Relaxed surfaces of SiC2Be2 (P42/nmc)

Miller indices refer to the conventional cell with roughly a = 3.1 Å, c = 8.8 Å. A slab's termination, or an adsorbate's site, needn't be the most stable one. Unless it was free, the lattice is the bulk crystal's, which may come from another functional.

A (102) slab (20 Be, 20 C and 10 Si atoms), relaxed in r2SCAN:
50
Lattice="3.0467 0 0 0 10.7316 0 0 0 25.2306" pbc="T T F"
Be 1.523 0.981 6.846
Si 0 8.862 7.23
Be 0 5.024 7.301
C 1.523 9.92 7.328
C 0 1.831 7.397
Be 1.523 6.351 7.446
C 1.523 4.609 7.633
C 0 7.119 7.581
Si 1.523 2.853 8.082
Be 0 0.348 8.256
Be 1.523 9.802 9.363
Be 1.523 4.864 9.522
Si 0 7.14 9.542
C 0 0.06 9.962
C 1.523 2.826 10.021
C 1.523 8.184 10.077
C 0 5.442 10.228
Be 0 3.609 10.452
Si 1.523 1.08 10.651
Be 0 9.194 10.783
Be 1.523 8.061 11.875
Be 1.523 3.032 12.144
Si 0 5.517 12.075
C 1.523 1.123 12.534
C 0 9.096 12.524
C 0 3.73 12.697
C 1.523 6.488 12.706
Be 0 1.821 13.087
Si 1.523 10.068 13.156
Be 0 7.524 13.356
Be 1.523 6.39 14.448
Si 0 3.773 14.58
Be 1.523 1.244 14.779
C 1.523 10.142 15.003
C 0 2.027 15.209
C 0 7.4 15.154
C 1.523 4.793 15.269
Si 1.523 8.444 15.689
Be 0 10.721 15.709
Be 0 5.782 15.868
Be 1.523 4.504 16.974
Si 0 1.999 17.149
C 0 0.244 17.598
C 1.523 8.466 17.65
C 1.523 3.022 17.833
Be 0 9.234 17.784
C 0 5.665 17.903
Be 1.523 10.56 17.929
Si 1.523 6.723 18.001
Be 0 3.872 18.385

A (001) slab (8 Be, 8 C and 4 Si atoms), relaxed in r2SCAN:
20
Lattice="3.0467 0 0 0 3.0467 0 0 0 30.9917" pbc="T T F"
Be 1.523 1.523 7.247
C 1.523 0 7.764
Si 0 0 8.862
C 0 1.523 10.014
Be 1.523 1.523 10.887
Be 0 0 11.276
C 1.523 0 12.15
Si 1.523 1.523 13.288
C 0 1.523 14.425
Be 0 0 15.298
Be 1.523 1.523 15.693
C 1.523 0 16.567
Si 0 0 17.703
C 0 1.523 18.841
Be 1.523 1.523 19.716
Be 0 0 20.104
C 1.523 0 20.978
Si 1.523 1.523 22.13
C 0 1.523 23.227
Be 0 0 23.745

A (101) slab (16 Be, 16 C and 8 Si atoms), relaxed in r2SCAN:
40
Lattice="3.0467 0 0 0 9.3445 0 0 0 25.241" pbc="T T F"
C 1.523 0.888 7.055
Si 0 9.142 7.136
Be 0 1.987 7.427
Be 1.523 6.832 8.045
C 0 7.591 7.979
Be 0 5.585 8.271
C 1.523 5.206 8.647
Be 1.523 1.351 8.914
C 0 2.503 9.101
Si 1.523 3.652 9.569
Si 0 8.206 9.864
C 1.523 0.017 10.085
Be 0 1.183 10.444
Be 1.523 5.977 10.463
C 0 6.761 10.971
C 1.523 4.192 11.379
Be 0 5.036 11.62
Be 1.523 0.408 11.843
C 0 1.582 12.152
Si 1.523 2.699 12.5
Si 0 7.344 12.741
C 1.523 8.461 13.089
Be 0 0.29 13.398
Be 1.523 5.007 13.621
C 0 5.851 13.862
C 1.523 3.283 14.27
Be 0 4.066 14.778
Be 1.523 8.86 14.797
C 0 0.682 15.156
Si 1.523 1.837 15.377
Si 0 6.391 15.672
C 1.523 7.54 16.14
Be 0 8.693 16.327
C 0 4.837 16.594
Be 1.523 4.459 16.97
Be 0 3.211 17.196
C 1.523 2.452 17.262
Be 1.523 8.056 17.814
Si 1.523 0.901 18.105
C 0 9.155 18.186

A (203) slab (32 Be, 32 C and 16 Si atoms), relaxed in r2SCAN:
80
Lattice="3.0467 0 0 0 19.892 0 0 0 24.7262" pbc="T T F"
Be 0 5.07 6.702
Be 1.523 1.251 6.894
C 1.523 4.931 7.148
C 0 2.146 7.331
Si 0 18.376 7.624
C 1.523 19.428 7.598
Si 1.523 3.268 7.865
Be 1.523 10.526 8.12
Be 0 14.617 8.127
Be 1.523 15.93 8.147
C 0 16.702 8.201
Be 0 0.796 8.366
C 1.523 14.237 8.497
C 0 11.443 8.552
Be 1.523 5.546 8.806
Si 0 7.764 8.922
C 1.523 8.824 8.856
Si 1.523 12.538 9.109
C 0 6.126 9.562
Be 0 10.085 9.601
Be 1.523 19.558 9.619
C 1.523 3.464 9.803
C 0 0.718 10.097
Be 0 4.305 10.067
Si 0 16.95 10.133
Be 1.523 14.666 10.389
Si 1.523 1.816 10.635
C 1.523 18.053 10.551
Be 1.523 8.984 10.879
C 1.523 12.768 11.017
C 0 15.365 11.032
Be 0 19.13 11.102
C 0 10.026 11.329
Si 0 6.425 11.413
Be 0 13.552 11.409
Be 1.523 3.968 11.75
C 1.523 7.495 11.859
Si 1.523 11.135 11.869
C 0 4.749 12.23
Be 1.523 18.166 12.334
Be 0 8.595 12.392
C 1.523 2.12 12.496
Si 0 15.626 12.857
C 0 19.267 12.867
Be 0 2.902 12.976
Si 1.523 0.444 13.313
Be 1.523 13.209 13.317
C 1.523 16.735 13.397
Be 1.523 7.631 13.624
C 1.523 11.396 13.695
C 0 13.994 13.709
Be 0 17.778 13.847
Si 0 5.053 14.091
C 0 8.708 14.175
Be 0 12.095 14.338
C 1.523 6.152 14.629
Si 1.523 9.811 14.594
Be 1.523 2.565 14.66
C 0 3.405 14.923
Be 0 7.203 15.107
Be 1.523 16.677 15.125
C 1.523 0.743 15.164
Si 0 14.224 15.617
Si 1.523 18.997 15.804
Be 0 1.323 15.92
C 0 17.937 15.87
C 0 12.524 16.23
C 1.523 15.319 16.174
Be 1.523 6.073 16.36
C 1.523 10.059 16.525
Be 0 10.831 16.58
Be 1.523 12.144 16.599
Be 0 16.235 16.606
Si 0 3.601 16.861
C 0 7.333 17.128
Si 1.523 8.385 17.102
C 1.523 4.724 17.395
C 0 1.939 17.578
Be 0 5.619 17.832
Be 1.523 1.8 18.024
